Relaxed structures from a DFT study of the aqueous equilibrium [Bi(H2O)8]³⁺ + C5H7O2⁻ ⇌ [Bi(C5H7O2)(H2O)6]²⁺ + 2 H2O; ligand, in any protonation state: acetylacetonate

They can include metastable forms and fragments. Learned potentials proposed many of the starting structures.

A dissolved species (1 Bi, 5 C, 19 H and 8 O atoms, charge +2, singlet), relaxed in B3LYP-D4 in a continuum of water:
33
pbc="F F F"
Bi 0.429 0.357 -0.96
C 0.407 -2.853 2.355
C -0.052 -1.621 1.626
O 0.631 -1.33 0.576
C -1.147 -0.893 2.117
C -1.698 0.28 1.57
C -2.865 0.936 2.256
O -1.289 0.87 0.507
H -0.205 -3.07 3.239
H 0.377 -3.713 1.666
H 1.459 -2.719 2.66
H -1.614 -1.272 3.025
H -3.184 0.391 3.152
H -3.707 1.007 1.547
H -2.586 1.966 2.531
O 2.944 0.132 -0.335
O 2.002 1.568 -2.837
O -1.036 2.13 -2.186
O 1.296 -1.541 -2.526
O -1.514 -1.029 -1.779
O 1.234 2.381 0.308
H 3.126 -0.752 0.026
H 3.495 0.201 -1.132
H 2.203 2.478 -2.566
H 1.523 1.664 -3.676
H -1.769 2.416 -1.615
H -0.528 2.938 -2.366
H 1.01 -2.416 -2.217
H 2.267 -1.572 -2.501
H -1.574 -1.064 -2.749
H -2.358 -0.651 -1.481
H 2.09 2.18 0.723
H 0.633 2.602 1.039

A dissolved species (1 Bi, 5 C, 17 H and 7 O atoms, charge +2, singlet), relaxed in B3LYP-D4 in a continuum of water:
30
pbc="F F F"
Bi -0.956 1.017 -0.357
C 3.142 0.166 1.533
C 1.833 -0.141 0.865
O 1.085 0.879 0.645
C 1.516 -1.47 0.532
C 0.341 -1.933 -0.074
C 0.165 -3.4 -0.343
O -0.658 -1.201 -0.439
H 2.946 0.666 2.495
H 3.745 -0.735 1.702
H 3.707 0.877 0.907
H 2.262 -2.224 0.78
H -0.007 -3.55 -1.421
H 1.034 -3.988 -0.024
H -0.736 -3.756 0.182
O -1.385 0.861 2.113
O 0.706 1.063 -2.205
O -2.096 0.568 -2.675
O -3.393 0.148 0.065
O -0.174 3.509 -0.067
H -0.648 1.233 2.626
H -2.178 1.342 2.406
H 1.56 1.431 -1.922
H 0.422 1.605 -2.961
H -3.061 0.496 -2.594
H -1.813 -0.28 -3.057
H -3.616 -0.578 -0.542
H -3.509 -0.227 0.954
H 0.609 3.562 0.506
H -0.844 4.058 0.372

A dissolved species (1 Bi, 5 C, 15 H and 6 O atoms, charge +2, singlet), relaxed in B3LYP-D4 in a continuum of water:
27
pbc="F F F"
Bi -1.455 0.418 -0.91
C 2.438 -1.669 -0.066
C 1.306 -0.723 0.202
O 0.396 -0.727 -0.727
C 1.299 0.054 1.36
C 0.316 0.985 1.759
C 0.474 1.723 3.056
O -0.741 1.264 1.092
H 2.037 -2.69 -0.173
H 2.909 -1.403 -1.027
H 3.19 -1.648 0.732
H 2.145 -0.076 2.032
H -0.387 1.492 3.704
H 1.405 1.463 3.574
H 0.448 2.807 2.858
O -0.665 0.344 -3.328
O 0.07 2.316 -1.435
O -2.387 -1.045 0.899
O -2.18 -1.819 -1.887
H 0.2 -0.091 -3.412
H -1.261 -0.154 -3.911
H -0.141 2.777 -2.264
H 0.074 3 -0.743
H -3.287 -1.372 0.726
H -2.437 -0.57 1.746
H -1.597 -2.107 -2.61
H -2.167 -2.55 -1.246

A dissolved species (1 Bi, 5 C, 13 H and 5 O atoms, charge +2, singlet), relaxed in B3LYP-D4 in a continuum of water:
24
pbc="F F F"
Bi 0.669 -1.91 -0.246
C -1.234 0.401 3.189
C -0.694 0.161 1.812
O -0.235 -1.023 1.603
C -0.716 1.193 0.857
C -0.257 1.13 -0.462
C -0.354 2.328 -1.356
O 0.275 0.093 -1.033
H -2.038 -0.326 3.39
H -1.616 1.421 3.313
H -0.435 0.211 3.925
H -1.137 2.145 1.177
H 0.657 2.603 -1.699
H -0.94 2.063 -2.251
H -0.817 3.183 -0.848
O -1.638 -2.201 -0.99
O 1.448 -1.909 -2.609
O 2.69 -0.792 0.526
H -1.997 -1.398 -1.409
H -1.749 -2.912 -1.645
H 1.646 -1.023 -2.959
H 2.256 -2.433 -2.746
H 2.706 0.157 0.306
H 3.51 -1.164 0.156

A dissolved species with 12 outer waters (1 Bi, 5 C, 43 H and 20 O atoms, charge +2, singlet), relaxed in B3LYP-D4 in a continuum of water:
69
pbc="F F F"
Bi 0.36 -0.763 0.22
C 0.972 -3.311 4.054
C 0.214 -2.435 3.096
O 0.69 -2.383 1.9
C -0.943 -1.773 3.533
C -1.825 -1.024 2.736
C -3.147 -0.59 3.305
O -1.612 -0.694 1.513
H 0.523 -3.324 5.054
H 1.01 -4.338 3.655
H 2.012 -2.952 4.12
H -1.238 -1.935 4.568
H -3.213 -0.774 4.384
H -3.95 -1.151 2.798
H -3.311 0.477 3.092
O 3.002 -0.721 0.66
O 1.64 0.211 -2.001
O -0.685 1.416 -0.512
O 1.301 -2.796 -1.253
O -1.535 -1.692 -1.116
O 0.894 0.741 2.076
H 3.222 -1.316 1.394
H 3.445 -1.09 -0.142
H 1.7 1.176 -1.809
H 1.075 0.126 -2.815
H -1.348 1.865 0.065
H 0.083 2.041 -0.633
H 1.419 -3.577 -0.654
H 2.209 -2.53 -1.521
H -1.314 -1.985 -2.033
H -2.316 -1.104 -1.148
H 1.641 1.339 1.842
H 0.147 1.322 2.392
O 3.135 1.999 1.098
H 3.357 1.058 0.909
H 3.854 2.344 1.648
O -1.095 2.281 3.01
H -1.759 2.41 2.295
H -0.781 3.171 3.229
O -2.81 2.489 0.851
H -3.172 3.304 0.474
H -3.341 1.745 0.482
O 0.062 -0.1 -4.182
H -0.167 -1.042 -4.029
H -0.709 0.414 -3.852
O -1.823 1.53 -2.984
H -1.474 1.438 -2.062
H -2.765 1.311 -2.932
O -1.169 4.118 -3.704
H -1.068 4.121 -4.668
H -1.427 3.192 -3.475
O 3.66 -1.497 -1.841
H 4.425 -1.488 -2.433
H 3.062 -0.75 -2.104
O 1.079 5.033 -2.421
H 0.259 4.73 -2.888
H 0.801 5.796 -1.893
O 1.53 -4.677 0.676
H 1.331 -3.916 1.269
H 2.445 -4.927 0.879
O 1.542 2.755 -1.03
H 2.191 2.77 -0.296
H 1.483 3.647 -1.454
O -3.594 0.067 -0.161
H -2.971 -0.245 0.542
H -4.441 -0.361 0.034
O -0.396 -2.707 -3.357
H -0.674 -3.544 -3.757
H 0.302 -2.924 -2.689

A dissolved species with 12 outer waters (1 Bi, 5 C, 41 H and 19 O atoms, charge +2, singlet), relaxed in B3LYP-D4 in a continuum of water:
66
pbc="F F F"
Bi -0.549 -0.309 -0.153
C 3.108 -1.457 2.505
C 1.951 -1.675 1.57
O 1.264 -0.627 1.297
C 1.691 -2.968 1.081
C 0.645 -3.373 0.237
C 0.511 -4.824 -0.13
O -0.253 -2.603 -0.27
H 2.725 -1.076 3.466
H 3.685 -2.373 2.679
H 3.764 -0.676 2.088
H 2.369 -3.752 1.414
H 0.526 -4.921 -1.228
H 1.306 -5.442 0.306
H -0.47 -5.19 0.214
O -1.224 0.541 2.281
O 1.335 -0.374 -1.575
O -1.609 -0.742 -2.35
O -2.906 -1.325 0.589
O -0.398 2.175 -0.818
H -0.533 1.163 2.602
H -2.086 1.004 2.224
H 2.063 0.236 -1.24
H 1.173 -0.087 -2.515
H -2.261 -0.018 -2.546
H -2.123 -1.577 -2.254
H -3.107 -2.014 -0.079
H -2.612 -1.802 1.402
H 0.304 2.652 -0.303
H -1.279 2.556 -0.577
O 1.133 0.614 -4.072
H 0.391 1.278 -4.012
H 0.952 0.062 -4.847
O -3.807 1.11 1.472
H -4.669 1.142 1.914
H -3.709 0.197 1.114
O -3.02 2.791 -0.485
H -3.394 2.252 0.259
H -3.408 3.675 -0.405
O -2.628 -3.134 -1.499
H -1.731 -3.255 -1.112
H -2.885 -3.98 -1.894
O -0.708 2.484 -3.562
H -1.624 2.136 -3.567
H -0.488 2.48 -2.602
O 3.5 1.955 -3.529
H 2.673 1.507 -3.827
H 3.393 2.882 -3.791
O 1.205 1.704 2.729
H 1.414 0.846 2.293
H 1.724 1.723 3.568
O 1.68 3.184 0.557
H 1.865 4.124 0.703
H 1.562 2.77 1.454
O -3.193 1.388 -2.824
H -4.091 1.311 -3.178
H -3.262 1.921 -1.993
O -1.656 -2.118 2.918
H -0.858 -2.622 2.695
H -1.377 -1.176 2.871
O 3.224 1.331 -0.847
H 3.393 1.672 -1.758
H 2.756 2.057 -0.376
O 2.644 1.801 5.078
H 2.394 1.103 5.704
H 3.594 1.665 4.933
